Relaxed structures from a DFT study of the reaction H* + H* → H2(g) (recombinative desorption) at two neighbouring top atoms (In-H and Ga-H) on H-covered GaN(0001)

They can include metastable forms and reference structures, such as a clean host or a free molecule. Learned potentials proposed many of the starting structures, and made any amorphous part.

A slab (B3F9Ga47H18InN48), relaxed in r2SCAN+rVV10 with the first 45 atoms held:
126
Lattice="11.0051 0 0 -5.5026 9.5307 0 0 0 25" pbc="T T F"
F 3.091 1.156 6
F 8.459 2.099 6
F -0.544 3.099 6
F -2.412 4.332 6
F 2.956 5.276 6
F 4.958 6.276 6
F 3.091 7.509 6
F -2.546 8.453 6
F -0.544 9.453 6
B 3.668 0 6.457
B -1.834 3.177 6.457
B 3.668 6.354 6.457
H 9.171 0 6.987
H 0.917 1.588 6.987
H 6.42 1.588 6.987
H 3.668 3.177 6.987
H 0.917 4.765 6.987
H 6.42 4.765 6.987
H -1.834 6.354 6.987
H -4.585 7.942 6.987
H 0.917 7.942 6.987
N 3.668 0 7.997
N 9.171 0 7.997
N 0.917 1.588 7.997
N 6.42 1.588 7.997
N -1.834 3.177 7.997
N 3.668 3.177 7.997
N 0.917 4.765 7.997
N 6.42 4.765 7.997
N -1.834 6.354 7.997
N 3.668 6.354 7.997
N -4.585 7.942 7.997
N 0.917 7.942 7.997
Ga 1.834 0 8.635
Ga 7.337 0 8.635
Ga -0.917 1.588 8.635
Ga 4.586 1.588 8.635
Ga 1.834 3.177 8.635
Ga 7.337 3.177 8.635
Ga -0.917 4.765 8.635
Ga 4.585 4.765 8.635
Ga -3.668 6.354 8.635
Ga 1.834 6.354 8.635
Ga -0.917 7.942 8.635
Ga 4.585 7.942 8.635
N 1.831 0.001 10.579
N 7.336 0.001 10.564
N -0.914 1.586 10.578
N 4.586 1.594 10.582
N 1.837 3.177 10.568
N 7.331 3.177 10.58
N -0.914 4.769 10.578
N 4.586 4.76 10.582
N 1.831 6.353 10.579
N 7.336 6.353 10.564
N -0.915 7.939 10.578
N 4.587 7.945 10.579
Ga 3.669 0.001 11.225
Ga 9.169 0.001 11.22
Ga 0.919 1.59 11.227
Ga 6.418 1.587 11.227
Ga -1.835 3.177 11.222
Ga 3.667 3.177 11.24
Ga 0.918 4.764 11.227
Ga 6.418 4.767 11.227
Ga -1.836 6.353 11.22
Ga 3.669 6.353 11.226
Ga -4.584 7.942 11.223
Ga 0.919 7.943 11.222
N 9.164 0.001 13.153
N 0.92 1.594 13.162
N 6.422 1.581 13.162
N -1.835 3.177 13.185
N 3.662 3.177 13.185
N 0.92 4.76 13.162
N 6.422 4.772 13.163
N -1.841 6.353 13.153
N 3.67 6.355 13.19
N -4.58 7.937 13.157
N 0.922 7.947 13.157
N -1.833 9.53 13.189
Ga 1.808 0 13.802
Ga 4.601 1.607 13.823
Ga 10.099 1.564 13.799
Ga 7.308 3.177 13.8
Ga 4.602 4.746 13.824
Ga -0.906 4.79 13.799
Ga -3.666 6.356 13.849
Ga 1.808 6.354 13.802
Ga -0.901 7.913 13.797
Ga 4.601 7.972 13.796
Ga 1.836 9.528 13.848
Ga 1.829 3.177 13.869
N 1.812 0 15.761
N 4.644 1.532 15.775
N 10.078 1.562 15.757
N 1.74 3.177 15.77
N 7.309 3.177 15.757
N -0.928 4.792 15.758
N 4.644 4.821 15.774
N -3.654 6.371 15.757
N 1.812 6.353 15.761
N -0.896 7.895 15.753
N 4.607 7.989 15.753
N 1.849 9.513 15.757
Ga 9.165 3.177 16.032
Ga 3.671 6.392 16.034
Ga -1.832 9.492 16.034
Ga 6.464 1.544 16.514
Ga 0.893 1.594 16.513
Ga 0.893 4.76 16.513
Ga 6.465 4.809 16.514
Ga -1.858 6.355 16.521
Ga -4.573 7.924 16.515
Ga 0.93 7.96 16.515
Ga 3.644 9.529 16.521
In 3.644 3.177 16.788
H 0.902 1.558 18.063
H 6.455 1.602 18.063
H 0.901 4.797 18.063
H 6.455 4.752 18.063
H -1.829 6.359 18.068
H 0.909 7.944 18.062
H 6.412 7.942 18.063
H 3.673 9.526 18.068
H 3.691 3.177 18.493

A slab (B3F9Ga47H16InN48), relaxed in r2SCAN+rVV10 with the first 45 atoms held:
124
Lattice="11.0051 0 0 -5.5026 9.5307 0 0 0 25" pbc="T T F"
F 3.091 1.156 6
F 8.459 2.099 6
F -0.544 3.099 6
F -2.412 4.332 6
F 2.956 5.276 6
F 4.958 6.276 6
F 3.091 7.509 6
F -2.546 8.453 6
F -0.544 9.453 6
B 3.668 0 6.457
B -1.834 3.177 6.457
B 3.668 6.354 6.457
H 9.171 0 6.987
H 0.917 1.588 6.987
H 6.42 1.588 6.987
H 3.668 3.177 6.987
H 0.917 4.765 6.987
H 6.42 4.765 6.987
H -1.834 6.354 6.987
H -4.585 7.942 6.987
H 0.917 7.942 6.987
N 3.668 0 7.997
N 9.171 0 7.997
N 0.917 1.588 7.997
N 6.42 1.588 7.997
N -1.834 3.177 7.997
N 3.668 3.177 7.997
N 0.917 4.765 7.997
N 6.42 4.765 7.997
N -1.834 6.354 7.997
N 3.668 6.354 7.997
N -4.585 7.942 7.997
N 0.917 7.942 7.997
Ga 1.834 0 8.635
Ga 7.337 0 8.635
Ga -0.917 1.588 8.635
Ga 4.586 1.588 8.635
Ga 1.834 3.177 8.635
Ga 7.337 3.177 8.635
Ga -0.917 4.765 8.635
Ga 4.585 4.765 8.635
Ga -3.668 6.354 8.635
Ga 1.834 6.354 8.635
Ga -0.917 7.942 8.635
Ga 4.585 7.942 8.635
N 1.83 0 10.584
N 7.336 -0.001 10.564
N -0.913 1.584 10.584
N 4.588 1.594 10.578
N 1.836 3.177 10.571
N 7.331 3.178 10.578
N -0.916 4.771 10.577
N 4.587 4.761 10.578
N 1.832 6.356 10.577
N 7.335 6.352 10.564
N -0.914 7.939 10.577
N 4.586 7.942 10.579
Ga 3.675 0.002 11.22
Ga 0.92 1.591 11.23
Ga 6.42 1.587 11.228
Ga -1.838 3.181 11.216
Ga 3.674 3.179 11.236
Ga 0.917 4.771 11.22
Ga 6.415 4.766 11.232
Ga 3.669 6.348 11.234
Ga -1.838 6.357 11.225
Ga 0.918 7.943 11.228
Ga 6.417 7.936 11.222
Ga 3.664 9.525 11.221
N 0.923 1.592 13.187
N 6.425 1.582 13.157
N -1.835 3.181 13.183
N 3.673 3.179 13.171
N 0.917 4.778 13.151
N 6.419 4.77 13.164
N 3.669 6.347 13.194
N -1.845 6.357 13.157
N 0.918 7.95 13.163
N 6.417 7.927 13.16
N -1.826 9.53 13.181
N 3.658 9.522 13.158
Ga 4.605 1.616 13.846
Ga 10.072 1.565 13.763
Ga 1.856 3.22 13.839
Ga 7.301 3.176 13.801
Ga -0.904 4.797 13.8
Ga 1.812 6.363 13.813
Ga -0.904 7.917 13.812
Ga 4.593 7.956 13.814
Ga -3.671 9.502 13.761
Ga 7.33 0 13.857
Ga 4.603 4.735 13.869
Ga 7.335 6.345 13.858
N 1.75 3.229 15.748
N 4.658 1.548 15.766
N 10.067 1.559 15.778
N 7.316 3.173 15.751
N -0.934 4.803 15.753
N 4.638 4.787 15.803
N -3.66 6.372 15.765
N 1.809 6.358 15.769
N -0.908 7.902 15.767
N 4.595 7.972 15.769
N -3.676 9.511 15.767
N 1.857 9.512 15.764
Ga -1.848 3.199 16.036
Ga 0.934 1.615 16.074
Ga 3.672 6.343 16.068
Ga -1.796 9.529 16.075
Ga 6.451 1.553 16.514
Ga 0.889 4.776 16.52
Ga 6.44 4.792 16.523
Ga -1.868 6.361 16.531
Ga 6.413 7.898 16.525
Ga 0.926 7.962 16.52
Ga 3.632 9.499 16.538
In 3.638 3.126 17.185
H 9.212 0.01 18.084
H 6.525 1.594 18.061
H 0.819 4.808 18.066
H 6.532 4.754 18.07
H -1.833 6.357 18.077
H -4.589 7.986 18.072
H 0.911 7.951 18.069
